Relaxed structures from a DFT study of the etch step (*O)3SiCl + Cl2(g) → (*O)2SiCl2 + *OCl (Cl2 breaking the Si-O back bond) on α-cristobalite SiO2(101) with 4.9 single silanols per nm²

They can include metastable forms, forms that only their symmetry keeps from distorting, and reference structures, such as a clean host or a free molecule. Many lattices were held, and may come from another functional. Learned potentials proposed many of the starting structures, and made any amorphous part.

A slab (1 Cl, 15 H, 63 O and 32 Si atoms), relaxed in r2SCAN+rVV10 with the first 40 atoms held:
111
Lattice="12.8567 0 0 -2.0524 12.6918 0 0 0 20" pbc="T T F"
H 7.08 2.814 6
H 3.353 5.987 6
H -0.375 9.16 6
H 8.755 12.333 6
H 1.73 0.184 6.474
H 10.859 3.357 6.474
H 7.132 6.53 6.474
H 3.405 9.703 6.474
O 5.86 1.102 7.332
O 2.133 4.275 7.332
O 11.262 7.448 7.332
O 7.535 10.621 7.332
Si 6.589 2.542 7.355
Si 2.862 5.715 7.355
Si -0.866 8.888 7.355
Si 8.264 12.061 7.355
Si 2.254 0.295 7.843
O 9.267 0.518 7.774
Si 11.383 3.467 7.843
O 5.539 3.691 7.774
Si 7.656 6.64 7.843
O 1.812 6.864 7.774
Si 3.929 9.813 7.843
O 10.941 10.037 7.774
O 0 2.816 7.898
O 9.129 5.989 7.898
O 5.402 9.162 7.898
O 1.675 12.335 7.898
Si 5.232 0.017 8.345
O 2.383 1.84 8.29
Si 1.505 3.19 8.345
O 11.512 5.013 8.29
Si 10.634 6.363 8.345
O 7.785 8.186 8.29
Si 6.907 9.536 8.345
O 4.058 11.358 8.29
O 7.806 2.577 8.414
O 4.078 5.75 8.414
O 0.351 8.923 8.414
O 9.481 12.096 8.414
Si 9.109 1.722 8.848
O 10.409 2.678 8.865
Si 5.378 4.891 8.854
O 6.679 5.848 8.865
Si 1.65 8.065 8.855
O 2.954 9.02 8.866
Si 10.779 11.238 8.852
O -0.772 12.191 8.866
O 5.258 0.643 9.833
O 1.534 3.838 9.82
O 10.664 7.013 9.819
O 6.894 10.163 9.835
O 8.934 1.151 10.35
O 5.191 4.294 10.344
O 10.562 10.668 10.348
O 1.444 7.497 10.353
O 0.096 2.156 11.226
O 9.166 5.372 11.211
Si 4.582 0.398 11.273
Si 0.862 3.584 11.259
Si 9.977 6.775 11.253
O 5.458 8.536 11.327
Si 6.26 9.939 11.302
O 1.756 11.668 11.259
O 3.563 1.605 11.601
O -0.169 4.78 11.591
O 8.975 7.994 11.584
O 5.263 11.171 11.65
Si 9.427 1.402 11.872
Si 5.665 4.513 11.879
Si 1.923 7.679 11.891
Si 11.06 10.865 11.877
O 10.883 0.769 12.143
O 7.141 3.907 12.131
O 3.389 7.05 12.107
O -0.326 10.234 12.069
O 9.55 2.97 12.226
O 5.778 6.081 12.231
O 2.047 9.242 12.295
O -1.658 12.429 12.262
O 5.742 0.431 12.41
Si 12.437 1.126 12.375
O 2.024 3.61 12.387
Si 8.68 4.326 12.357
O 11.131 6.768 12.387
Si 4.925 7.442 12.411
O 7.442 9.976 12.401
Si 1.207 10.617 12.373
Si 3.338 2.737 12.743
Si -0.407 5.9 12.741
O 8.352 0.657 12.827
O 4.619 3.72 12.828
O 0.866 6.894 12.834
Si 8.751 9.094 12.756
O 10.025 10.089 12.846
Si 5.055 12.333 12.752
O -0.18 1.82 13.831
O 8.908 5.015 13.816
O 1.364 11.312 13.84
O 5.055 8.02 13.915
H 0.728 1.779 14.167
O 2.977 2.016 14.159
H 9.815 4.971 14.158
O -0.768 5.171 14.153
O 8.418 8.356 14.164
H 3.368 1.152 14.332
H -0.388 4.3 14.317
H 8.724 7.449 14.282
H 5.939 8.213 14.25
H 2.145 11.062 14.347
Cl 4.811 11.501 14.597

A slab (3 Cl, 15 H, 63 O and 32 Si atoms), relaxed in r2SCAN+rVV10 with the first 40 atoms held:
113
Lattice="12.8567 0 0 -2.0524 12.6918 0 0 0 25" pbc="T T F"
H 7.08 2.814 6
H 3.353 5.987 6
H -0.375 9.16 6
H 8.755 12.333 6
H 1.73 0.184 6.474
H 10.859 3.357 6.474
H 7.132 6.53 6.474
H 3.405 9.703 6.474
O 5.86 1.102 7.332
O 2.133 4.275 7.332
O 11.262 7.448 7.332
O 7.535 10.621 7.332
Si 6.589 2.542 7.355
Si 2.862 5.715 7.355
Si -0.866 8.888 7.355
Si 8.264 12.061 7.355
Si 2.254 0.295 7.843
O 9.267 0.518 7.774
Si 11.383 3.467 7.843
O 5.539 3.691 7.774
Si 7.656 6.64 7.843
O 1.812 6.864 7.774
Si 3.929 9.813 7.843
O 10.941 10.037 7.774
O 0 2.816 7.898
O 9.129 5.989 7.898
O 5.402 9.162 7.898
O 1.675 12.335 7.898
Si 5.232 0.017 8.345
O 2.383 1.84 8.29
Si 1.505 3.19 8.345
O 11.512 5.013 8.29
Si 10.634 6.363 8.345
O 7.785 8.186 8.29
Si 6.907 9.536 8.345
O 4.058 11.358 8.29
O 7.806 2.577 8.414
O 4.078 5.75 8.414
O 0.351 8.923 8.414
O 9.481 12.096 8.414
Si 9.11 1.722 8.848
O 10.41 2.679 8.865
Si 5.378 4.891 8.852
O 6.679 5.849 8.865
Si 1.65 8.064 8.855
O 2.953 9.021 8.867
Si 10.776 11.237 8.851
O -0.772 12.188 8.868
O 5.261 0.635 9.837
O 1.537 3.837 9.821
O 10.67 7.02 9.816
O 6.897 10.169 9.832
O 8.944 1.152 10.35
O 5.194 4.291 10.342
O 10.526 10.668 10.34
O 1.459 7.483 10.351
O 0.133 2.142 11.237
O 9.176 5.374 11.2
Si 9.985 6.776 11.25
Si 4.606 0.418 11.292
Si 0.878 3.58 11.266
O 5.464 8.565 11.347
Si 6.272 9.966 11.304
O 1.754 11.705 11.307
O 3.599 1.64 11.608
O -0.164 4.767 11.602
O 8.978 7.989 11.585
O 5.286 11.202 11.652
Si 9.448 1.408 11.868
Si 5.683 4.523 11.87
Si 1.929 7.686 11.891
Si 11.059 10.843 11.859
O -0.332 10.187 11.983
O 10.904 0.771 12.134
O 7.156 3.911 12.12
O 3.402 7.069 12.125
O 9.576 2.979 12.213
O 5.801 6.096 12.198
Si 8.696 4.327 12.346
O 2.034 9.252 12.272
O -1.646 12.402 12.259
O 5.77 0.453 12.421
Si 12.461 1.107 12.377
O 2.04 3.625 12.393
O 11.14 6.764 12.383
Si 4.942 7.448 12.403
O 7.463 9.991 12.395
Si 1.179 10.617 12.36
Si -0.398 5.898 12.741
O 8.374 0.682 12.833
Si 3.363 2.764 12.753
O 4.636 3.758 12.84
O 0.875 6.891 12.83
Si 8.756 9.091 12.754
Si 5.08 12.351 12.774
O 10.044 10.067 12.853
O -0.156 1.787 13.839
O 8.919 5.018 13.806
O 1.295 11.333 13.816
O 5.109 7.982 13.93
H 0.755 1.757 14.167
O 3.007 2.048 14.173
H 9.823 4.969 14.152
O -0.761 5.184 14.16
H 5.995 8.211 14.241
O 8.397 8.351 14.157
H -0.362 4.325 14.343
H 8.698 7.44 14.271
H 3.455 1.219 14.376
H 1.19 10.768 14.593
Cl 4.886 11.517 14.608
Cl 2.875 8.376 15.304
Cl 1.025 8.76 15.978

A slab (3 Cl, 15 H, 63 O and 32 Si atoms), relaxed in r2SCAN+rVV10 with the first 40 atoms held:
113
Lattice="12.8567 0 0 -2.0524 12.6918 0 0 0 25" pbc="T T F"
H 7.08 2.814 6
H 3.353 5.987 6
H -0.375 9.16 6
H 8.755 12.333 6
H 1.73 0.184 6.474
H 10.859 3.357 6.474
H 7.132 6.53 6.474
H 3.405 9.703 6.474
O 5.86 1.102 7.332
O 2.133 4.275 7.332
O 11.262 7.448 7.332
O 7.535 10.621 7.332
Si 6.589 2.542 7.355
Si 2.862 5.715 7.355
Si -0.866 8.888 7.355
Si 8.264 12.061 7.355
Si 2.254 0.295 7.843
O 9.267 0.518 7.774
Si 11.383 3.467 7.843
O 5.539 3.691 7.774
Si 7.656 6.64 7.843
O 1.812 6.864 7.774
Si 3.929 9.813 7.843
O 10.941 10.037 7.774
O 0 2.816 7.898
O 9.129 5.989 7.898
O 5.402 9.162 7.898
O 1.675 12.335 7.898
Si 5.232 0.017 8.345
O 2.383 1.84 8.29
Si 1.505 3.19 8.345
O 11.512 5.013 8.29
Si 10.634 6.363 8.345
O 7.785 8.186 8.29
Si 6.907 9.536 8.345
O 4.058 11.358 8.29
O 7.806 2.577 8.414
O 4.078 5.75 8.414
O 0.351 8.923 8.414
O 9.481 12.096 8.414
Si 5.376 4.895 8.836
Si 9.102 1.716 8.869
O 10.408 2.669 8.865
O 6.68 5.846 8.866
Si 1.65 8.063 8.854
O 2.954 9.021 8.866
Si 10.778 11.237 8.853
O -0.77 12.188 8.868
O 1.502 3.818 9.827
O 10.69 7.048 9.802
O 6.975 10.156 9.823
O 5.26 0.63 9.861
O 5.132 4.285 10.304
O 1.465 7.47 10.344
O 8.9 1.18 10.392
O 10.556 10.676 10.35
O 9.163 5.427 11.135
O -0.028 2.189 11.244
Si 0.783 3.593 11.248
Si 9.99 6.819 11.229
Si 4.604 0.534 11.335
O 5.619 8.412 11.341
Si 6.347 9.845 11.26
O 5.184 11.018 11.389
O 3.449 1.661 11.519
O -0.223 4.818 11.546
O 1.934 11.75 11.511
O 8.987 8.038 11.557
Si 5.651 4.479 11.817
Si 9.36 1.463 11.924
O 7.15 3.879 11.939
Si 1.939 7.672 11.882
Si 11.072 10.903 11.87
O -0.285 10.346 12.017
O 3.426 7.078 12.103
O 10.785 0.779 12.231
O 9.565 3.045 12.202
O 5.802 6.014 12.243
Si 8.655 4.379 12.261
O 2.019 9.233 12.263
O -1.729 12.469 12.253
Si 12.35 1.148 12.403
O 1.928 3.618 12.394
O 11.127 6.804 12.381
Si 4.975 7.383 12.43
O 7.487 10.024 12.381
O 5.669 0.916 12.526
Si 1.237 10.629 12.46
Si 3.271 2.775 12.696
Si -0.418 5.917 12.724
Si 8.785 9.122 12.749
O 4.575 3.726 12.758
O 0.884 6.873 12.818
O 10.076 10.089 12.855
O 8.26 0.852 12.967
Cl 4.625 10.846 12.976
Si 6.815 1.038 13.649
O 8.808 5.119 13.711
O -0.233 1.831 13.858
O 5.122 7.911 13.95
O 1.233 11.126 14.004
O 2.957 2.096 14.142
H 9.666 4.986 14.14
O -0.778 5.181 14.129
O 8.428 8.357 14.137
H 0.666 1.736 14.203
H 8.703 7.433 14.213
H -0.382 4.318 14.302
H 6.016 8.1 14.265
H 2.078 11.213 14.456
H 3.656 1.654 14.63
Cl 6.776 2.789 14.689
Cl 4.32 12.514 15.279

A slab (3 Cl, 15 H, 63 O and 32 Si atoms), relaxed in r2SCAN+rVV10 with the first 40 atoms held:
113
Lattice="12.8567 0 0 -2.0524 12.6918 0 0 0 25" pbc="T T F"
H 7.08 2.814 6
H 3.353 5.987 6
H -0.375 9.16 6
H 8.755 12.333 6
H 1.73 0.184 6.474
H 10.859 3.357 6.474
H 7.132 6.53 6.474
H 3.405 9.703 6.474
O 5.86 1.102 7.332
O 2.133 4.275 7.332
O 11.262 7.448 7.332
O 7.535 10.621 7.332
Si 6.589 2.542 7.355
Si 2.862 5.715 7.355
Si -0.866 8.888 7.355
Si 8.264 12.061 7.355
Si 2.254 0.295 7.843
O 9.267 0.518 7.774
Si 11.383 3.467 7.843
O 5.539 3.691 7.774
Si 7.656 6.64 7.843
O 1.812 6.864 7.774
Si 3.929 9.813 7.843
O 10.941 10.037 7.774
O 0 2.816 7.898
O 9.129 5.989 7.898
O 5.402 9.162 7.898
O 1.675 12.335 7.898
Si 5.232 0.017 8.345
O 2.383 1.84 8.29
Si 1.505 3.19 8.345
O 11.512 5.013 8.29
Si 10.634 6.363 8.345
O 7.785 8.186 8.29
Si 6.907 9.536 8.345
O 4.058 11.358 8.29
O 7.806 2.577 8.414
O 4.078 5.75 8.414
O 0.351 8.923 8.414
O 9.481 12.096 8.414
Si 9.109 1.723 8.848
O 10.409 2.679 8.864
Si 5.378 4.89 8.851
O 6.678 5.85 8.865
Si 1.651 8.064 8.856
O 2.954 9.021 8.867
Si 10.776 11.237 8.85
O -0.772 12.188 8.868
O 5.26 0.634 9.837
O 1.537 3.841 9.82
O 10.671 7.021 9.815
O 6.895 10.167 9.833
O 5.195 4.286 10.339
O 10.529 10.665 10.339
O 8.945 1.154 10.35
O 1.46 7.488 10.354
O 0.13 2.146 11.233
O 9.173 5.377 11.196
Si 9.984 6.779 11.247
Si 4.602 0.417 11.291
Si 0.877 3.584 11.264
O 5.448 8.57 11.345
Si 6.264 9.967 11.304
O 1.747 11.706 11.307
O 3.596 1.641 11.602
O -0.164 4.772 11.6
O 8.975 7.992 11.58
O 5.282 11.206 11.651
Si 9.446 1.413 11.869
Si 5.681 4.523 11.868
Si 1.924 7.69 11.896
Si 11.055 10.847 11.859
O -0.337 10.19 11.994
O 10.902 0.777 12.137
O 7.155 3.916 12.125
O 3.395 7.071 12.135
O 9.574 2.984 12.215
O 5.796 6.099 12.187
Si 8.696 4.333 12.346
O 2.029 9.255 12.281
O -1.648 12.407 12.254
O 5.765 0.454 12.421
Si 12.46 1.112 12.374
O 2.039 3.628 12.39
O 11.136 6.767 12.383
Si 4.938 7.448 12.401
O 7.452 9.984 12.398
Si 1.176 10.622 12.367
Si 3.36 2.764 12.749
Si -0.402 5.901 12.741
O 8.37 0.688 12.831
O 4.633 3.759 12.838
O 0.869 6.897 12.834
Si 8.751 9.091 12.752
O 10.032 10.076 12.849
Si 5.077 12.355 12.773
O -0.151 1.793 13.835
O 8.922 5.031 13.803
O 1.297 11.342 13.82
O 5.117 7.978 13.928
H 9.826 4.98 14.15
H 0.762 1.762 14.159
O 3.005 2.043 14.166
O -0.765 5.182 14.158
H 6.005 8.202 14.24
O 8.401 8.344 14.154
H -0.373 4.318 14.334
H 8.699 7.431 14.257
H 3.442 1.205 14.357
H 1.229 10.782 14.604
Cl 4.89 11.526 14.609
Cl 2.958 8.428 15.349
Cl 1.184 8.91 16.156

A slab (3 Cl, 15 H, 63 O and 32 Si atoms), relaxed in r2SCAN+rVV10 with the first 40 atoms held:
113
Lattice="12.8567 0 0 -2.0524 12.6918 0 0 0 25" pbc="T T F"
H 7.08 2.814 6
H 3.353 5.987 6
H -0.375 9.16 6
H 8.755 12.333 6
H 1.73 0.184 6.474
H 10.859 3.357 6.474
H 7.132 6.53 6.474
H 3.405 9.703 6.474
O 5.86 1.102 7.332
O 2.133 4.275 7.332
O 11.262 7.448 7.332
O 7.535 10.621 7.332
Si 6.589 2.542 7.355
Si 2.862 5.715 7.355
Si -0.866 8.888 7.355
Si 8.264 12.061 7.355
Si 2.254 0.295 7.843
O 9.267 0.518 7.774
Si 11.383 3.467 7.843
O 5.539 3.691 7.774
Si 7.656 6.64 7.843
O 1.812 6.864 7.774
Si 3.929 9.813 7.843
O 10.941 10.037 7.774
O 0 2.816 7.898
O 9.129 5.989 7.898
O 5.402 9.162 7.898
O 1.675 12.335 7.898
Si 5.232 0.017 8.345
O 2.383 1.84 8.29
Si 1.505 3.19 8.345
O 11.512 5.013 8.29
Si 10.634 6.363 8.345
O 7.785 8.186 8.29
Si 6.907 9.536 8.345
O 4.058 11.358 8.29
O 7.806 2.577 8.414
O 4.078 5.75 8.414
O 0.351 8.923 8.414
O 9.481 12.096 8.414
Si 9.109 1.722 8.85
Si 10.778 11.238 8.847
O 10.409 2.678 8.864
Si 5.377 4.892 8.855
O 6.679 5.849 8.866
Si 1.648 8.064 8.852
O 2.954 9.019 8.868
O -0.771 12.189 8.867
O 5.268 0.629 9.84
O 1.544 3.843 9.817
O 10.652 7.014 9.82
O 6.926 10.148 9.84
O 1.431 7.485 10.343
O 10.541 10.666 10.335
O 8.944 1.147 10.352
O 5.181 4.314 10.352
O 0.14 2.132 11.211
O 9.193 5.357 11.226
Si 4.625 0.388 11.297
Si 0.886 3.57 11.259
Si 9.992 6.765 11.268
O 5.464 8.539 11.339
Si 6.307 9.921 11.308
O 1.791 11.665 11.304
O 3.608 1.595 11.628
O -0.16 4.746 11.607
O 8.983 7.972 11.627
O 5.313 11.158 11.644
Si 11.083 10.851 11.848
Si 9.46 1.392 11.869
Si 5.676 4.509 11.884
Si 1.928 7.657 11.875
O 3.402 7.024 12.047
O -0.313 10.178 11.974
O 10.92 0.759 12.119
O 7.151 3.89 12.091
O 9.568 2.958 12.231
O -1.609 12.411 12.24
O 5.782 6.071 12.281
O 2.051 9.218 12.286
O 5.797 0.414 12.422
Si 12.477 1.103 12.359
O 2.051 3.599 12.382
Si 8.686 4.307 12.358
O 11.164 6.753 12.38
Si 4.924 7.431 12.395
O 7.464 9.92 12.43
Si 1.2 10.588 12.359
Si -0.388 5.877 12.75
O 8.401 0.636 12.836
Si 3.363 2.732 12.757
O 4.641 3.717 12.845
O 0.893 6.862 12.83
Si 8.809 9.084 12.801
O 10.058 10.107 12.844
Si 5.108 12.31 12.754
O -0.144 1.793 13.816
O 8.836 4.976 13.83
O 1.323 11.306 13.815
O 5.111 7.976 13.921
H 0.766 1.764 14.149
H 5.163 8.928 14.076
O 2.99 2.025 14.177
H 9.734 5.07 14.178
O -0.735 5.167 14.171
H -0.399 4.274 14.318
H 8.218 7.582 14.348
O 8.699 8.412 14.264
H 3.432 1.194 14.387
H 1.18 10.747 14.589
Cl 4.911 11.421 14.582
Cl 2.769 8.18 15.321
Cl 0.931 8.691 15.934

A slab (3 Cl, 15 H, 63 O and 32 Si atoms), relaxed in r2SCAN+rVV10 with the first 40 atoms held:
113
Lattice="12.8567 0 0 -2.0524 12.6918 0 0 0 25" pbc="T T F"
H 7.08 2.814 6
H 3.353 5.987 6
H -0.375 9.16 6
H 8.755 12.333 6
H 1.73 0.184 6.474
H 10.859 3.357 6.474
H 7.132 6.53 6.474
H 3.405 9.703 6.474
O 5.86 1.102 7.332
O 2.133 4.275 7.332
O 11.262 7.448 7.332
O 7.535 10.621 7.332
Si 6.589 2.542 7.355
Si 2.862 5.715 7.355
Si -0.866 8.888 7.355
Si 8.264 12.061 7.355
Si 2.254 0.295 7.843
O 9.267 0.518 7.774
Si 11.383 3.467 7.843
O 5.539 3.691 7.774
Si 7.656 6.64 7.843
O 1.812 6.864 7.774
Si 3.929 9.813 7.843
O 10.941 10.037 7.774
O 0 2.816 7.898
O 9.129 5.989 7.898
O 5.402 9.162 7.898
O 1.675 12.335 7.898
Si 5.232 0.017 8.345
O 2.383 1.84 8.29
Si 1.505 3.19 8.345
O 11.512 5.013 8.29
Si 10.634 6.363 8.345
O 7.785 8.186 8.29
Si 6.907 9.536 8.345
O 4.058 11.358 8.29
O 7.806 2.577 8.414
O 4.078 5.75 8.414
O 0.351 8.923 8.414
O 9.481 12.096 8.414
Si 9.108 1.723 8.85
O 10.41 2.677 8.865
Si 5.376 4.891 8.851
O 6.68 5.846 8.866
Si 1.65 8.065 8.855
O 2.955 9.02 8.867
Si 10.779 11.238 8.853
O -0.772 12.191 8.867
O 5.266 0.644 9.831
O 1.54 3.833 9.822
O 10.675 7.014 9.818
O 6.898 10.16 9.837
O 5.164 4.297 10.339
O 10.561 10.67 10.35
O 8.934 1.161 10.355
O 1.445 7.498 10.355
O 0.12 2.137 11.229
O 9.203 5.346 11.197
O 1.771 11.646 11.236
Si 4.593 0.377 11.268
Si 0.881 3.569 11.265
Si 9.997 6.758 11.253
O 5.479 8.512 11.322
Si 6.272 9.921 11.305
O 3.566 1.577 11.603
O -0.154 4.759 11.605
O 8.98 7.964 11.589
O 5.268 11.144 11.662
Si 9.429 1.394 11.88
Si 5.669 4.501 11.864
Si 1.93 7.673 11.893
Si 11.063 10.853 11.88
O 10.889 0.765 12.135
O 7.152 3.898 12.056
O 3.398 7.044 12.099
O -0.319 10.228 12.059
O 5.78 6.061 12.247
O 9.55 2.956 12.265
Si 8.681 4.316 12.341
O 2.052 9.234 12.306
O -1.659 12.414 12.282
O 5.75 0.405 12.405
Si 12.443 1.115 12.377
O 2.048 3.592 12.388
O 11.15 6.753 12.387
Si 4.934 7.429 12.411
O 7.457 9.954 12.401
Si 1.214 10.611 12.362
Si 3.357 2.711 12.744
O 8.362 0.629 12.826
O 4.646 3.688 12.829
Si -0.391 5.884 12.751
O 0.879 6.881 12.835
Si 8.762 9.067 12.759
O 10.036 10.062 12.845
Si 5.062 12.311 12.759
O -0.184 1.82 13.831
O 8.859 5.035 13.795
O 1.368 11.332 13.818
O 5.06 8.015 13.912
H 0.718 1.771 14.179
O 3.023 1.993 14.169
H 9.732 4.937 14.201
O -0.739 5.157 14.165
H 8.688 7.398 14.249
O 8.435 8.326 14.167
H 3.354 1.095 14.296
H -0.394 4.266 14.299
H 5.943 8.208 14.252
H 2.16 11.108 14.322
Cl 4.815 11.484 14.604
Cl 6.512 2.631 15.069
Cl 8.235 2.18 15.953

A slab (3 Cl, 15 H, 63 O and 32 Si atoms), relaxed in r2SCAN+rVV10 with the first 40 atoms held:
113
Lattice="12.8567 0 0 -2.0524 12.6918 0 0 0 25" pbc="T T F"
H 7.08 2.814 6
H 3.353 5.987 6
H -0.375 9.16 6
H 8.755 12.333 6
H 1.73 0.184 6.474
H 10.859 3.357 6.474
H 7.132 6.53 6.474
H 3.405 9.703 6.474
O 5.86 1.102 7.332
O 2.133 4.275 7.332
O 11.262 7.448 7.332
O 7.535 10.621 7.332
Si 6.589 2.542 7.355
Si 2.862 5.715 7.355
Si -0.866 8.888 7.355
Si 8.264 12.061 7.355
Si 2.254 0.295 7.843
O 9.267 0.518 7.774
Si 11.383 3.467 7.843
O 5.539 3.691 7.774
Si 7.656 6.64 7.843
O 1.812 6.864 7.774
Si 3.929 9.813 7.843
O 10.941 10.037 7.774
O 0 2.816 7.898
O 9.129 5.989 7.898
O 5.402 9.162 7.898
O 1.675 12.335 7.898
Si 5.232 0.017 8.345
O 2.383 1.84 8.29
Si 1.505 3.19 8.345
O 11.512 5.013 8.29
Si 10.634 6.363 8.345
O 7.785 8.186 8.29
Si 6.907 9.536 8.345
O 4.058 11.358 8.29
O 7.806 2.577 8.414
O 4.078 5.75 8.414
O 0.351 8.923 8.414
O 9.481 12.096 8.414
Si 10.78 11.239 8.85
Si 9.108 1.721 8.851
O 10.41 2.675 8.865
Si 5.375 4.891 8.853
O 6.679 5.846 8.868
Si 1.648 8.066 8.854
O 2.956 9.018 8.868
O -0.771 12.192 8.866
O 5.274 0.641 9.833
O 1.551 3.838 9.819
O 10.652 7.008 9.824
O 6.923 10.146 9.841
O 5.153 4.306 10.343
O 10.571 10.672 10.345
O 8.933 1.145 10.352
O 1.425 7.51 10.354
O 0.129 2.133 11.209
O 9.229 5.336 11.249
O 1.82 11.603 11.228
Si 4.615 0.348 11.27
Si 0.895 3.56 11.261
Si 10.01 6.755 11.282
O 5.493 8.484 11.314
Si 6.31 9.882 11.307
O 3.572 1.526 11.623
O -0.136 4.746 11.612
O 8.998 7.957 11.648
O 5.287 11.096 11.661
Si 9.447 1.37 11.872
Si 5.674 4.472 11.868
Si 1.941 7.651 11.883
Si 11.095 10.863 11.865
O 7.158 3.864 12.018
O 3.413 7.013 12.024
O -0.292 10.217 12.029
O 10.912 0.741 12.108
O 9.554 2.928 12.263
O 5.774 6.023 12.299
O 2.078 9.206 12.335
O -1.611 12.425 12.261
O 5.78 0.372 12.402
Si 12.461 1.109 12.358
O 2.068 3.566 12.377
Si 8.677 4.285 12.359
O 11.193 6.754 12.383
Si 4.939 7.398 12.391
O 7.469 9.906 12.425
Si 1.238 10.585 12.355
Si 3.363 2.675 12.749
Si 5.092 12.276 12.738
O 8.395 0.581 12.824
O 4.663 3.638 12.829
Si -0.368 5.869 12.761
O 0.915 6.854 12.843
Si 8.816 9.082 12.81
O 10.065 10.106 12.841
O -0.186 1.82 13.811
O 8.763 4.945 13.837
O 1.369 11.326 13.806
O 5.148 7.945 13.903
H 4.975 8.87 14.107
H 0.71 1.771 14.176
O 3.017 1.971 14.177
O -0.707 5.145 14.175
H 9.64 5.074 14.219
H 3.324 1.064 14.301
H -0.438 4.224 14.277
O 8.713 8.439 14.285
H 2.155 11.119 14.325
H 8.06 7.748 14.432
Cl 4.833 11.408 14.585
Cl 6.499 2.546 15.046
Cl 8.179 2.082 16.006

A slab (3 Cl, 15 H, 63 O and 32 Si atoms), relaxed in r2SCAN+rVV10 with the first 40 atoms held:
113
Lattice="12.8567 0 0 -2.0524 12.6918 0 0 0 25" pbc="T T F"
H 7.08 2.814 6
H 3.353 5.987 6
H -0.375 9.16 6
H 8.755 12.333 6
H 1.73 0.184 6.474
H 10.859 3.357 6.474
H 7.132 6.53 6.474
H 3.405 9.703 6.474
O 5.86 1.102 7.332
O 2.133 4.275 7.332
O 11.262 7.448 7.332
O 7.535 10.621 7.332
Si 6.589 2.542 7.355
Si 2.862 5.715 7.355
Si -0.866 8.888 7.355
Si 8.264 12.061 7.355
Si 2.254 0.295 7.843
O 9.267 0.518 7.774
Si 11.383 3.467 7.843
O 5.539 3.691 7.774
Si 7.656 6.64 7.843
O 1.812 6.864 7.774
Si 3.929 9.813 7.843
O 10.941 10.037 7.774
O 0 2.816 7.898
O 9.129 5.989 7.898
O 5.402 9.162 7.898
O 1.675 12.335 7.898
Si 5.232 0.017 8.345
O 2.383 1.84 8.29
Si 1.505 3.19 8.345
O 11.512 5.013 8.29
Si 10.634 6.363 8.345
O 7.785 8.186 8.29
Si 6.907 9.536 8.345
O 4.058 11.358 8.29
O 7.806 2.577 8.414
O 4.078 5.75 8.414
O 0.351 8.923 8.414
O 9.481 12.096 8.414
Si 5.37 4.892 8.836
Si 9.1 1.717 8.868
O 10.407 2.669 8.866
O 6.679 5.84 8.869
Si 1.653 8.066 8.857
O 2.957 9.021 8.865
Si 10.778 11.239 8.854
O -0.768 12.186 8.867
O 5.306 0.644 9.848
O 1.504 3.819 9.826
O 10.695 7.01 9.821
O 6.977 10.137 9.831
O 5.07 4.269 10.288
O 8.886 1.19 10.392
O 1.478 7.514 10.364
O 10.548 10.696 10.357
O -0.034 2.17 11.211
Si 0.787 3.57 11.245
O 9.142 5.42 11.183
Si 4.625 0.482 11.298
Si 10.017 6.784 11.262
Si 6.377 9.789 11.273
O 5.697 8.332 11.36
O 5.183 10.932 11.411
O 1.986 11.676 11.392
O 3.426 1.559 11.474
O -0.215 4.788 11.565
O 9.038 8.026 11.581
Si 5.596 4.397 11.803
Si 9.331 1.46 11.929
O 7.101 3.792 11.851
Si 1.945 7.688 11.909
Si 11.07 10.926 11.875
O -0.275 10.392 11.994
O 3.441 7.116 12.116
O 10.763 0.784 12.218
O 9.505 3.037 12.261
Si 8.57 4.357 12.254
O 5.749 5.918 12.279
O -1.748 12.486 12.287
Si 12.322 1.166 12.391
O 1.938 3.553 12.383
O 11.148 6.741 12.415
Si 5.003 7.333 12.449
O 1.991 9.235 12.367
O 7.516 9.997 12.39
Si 1.249 10.659 12.421
O 5.649 0.843 12.527
Si 3.242 2.648 12.673
O 4.547 3.604 12.742
Si -0.376 5.874 12.765
O 0.898 6.87 12.821
Si 8.822 9.109 12.768
O 10.103 10.092 12.869
O 8.239 0.813 12.959
Cl 4.64 10.781 13.003
Si 6.796 0.979 13.647
O 8.629 5.162 13.672
O -0.299 1.897 13.83
O 1.272 11.351 13.904
O 5.185 7.861 13.966
H 3.152 0.94 14.142
O 2.937 1.881 14.078
H 0.613 1.899 14.158
H -0.641 4.185 14.202
O -0.537 5.145 14.195
H 8.8 7.441 14.243
O 8.477 8.349 14.161
H 6.087 8.047 14.26
H 8.395 4.656 14.457
H 2.047 11.199 14.455
Cl 6.745 2.755 14.678
Cl 4.353 12.481 15.296
